Relaxed crystal structures

Mn5Pd2Au (P4/mmm), relaxed in r2SCAN:
{"group": "P4/mmm", "cell": {"a": 5.737, "c": 3.683}, "sites": [["Mn", "1a", 0, 0, 0], ["Mn", "4k", 0.2495, 0.2495, 0.5], ["Pd", "2f", 0, 0.5, 0], ["Au", "1c", 0.5, 0.5, 0]]}
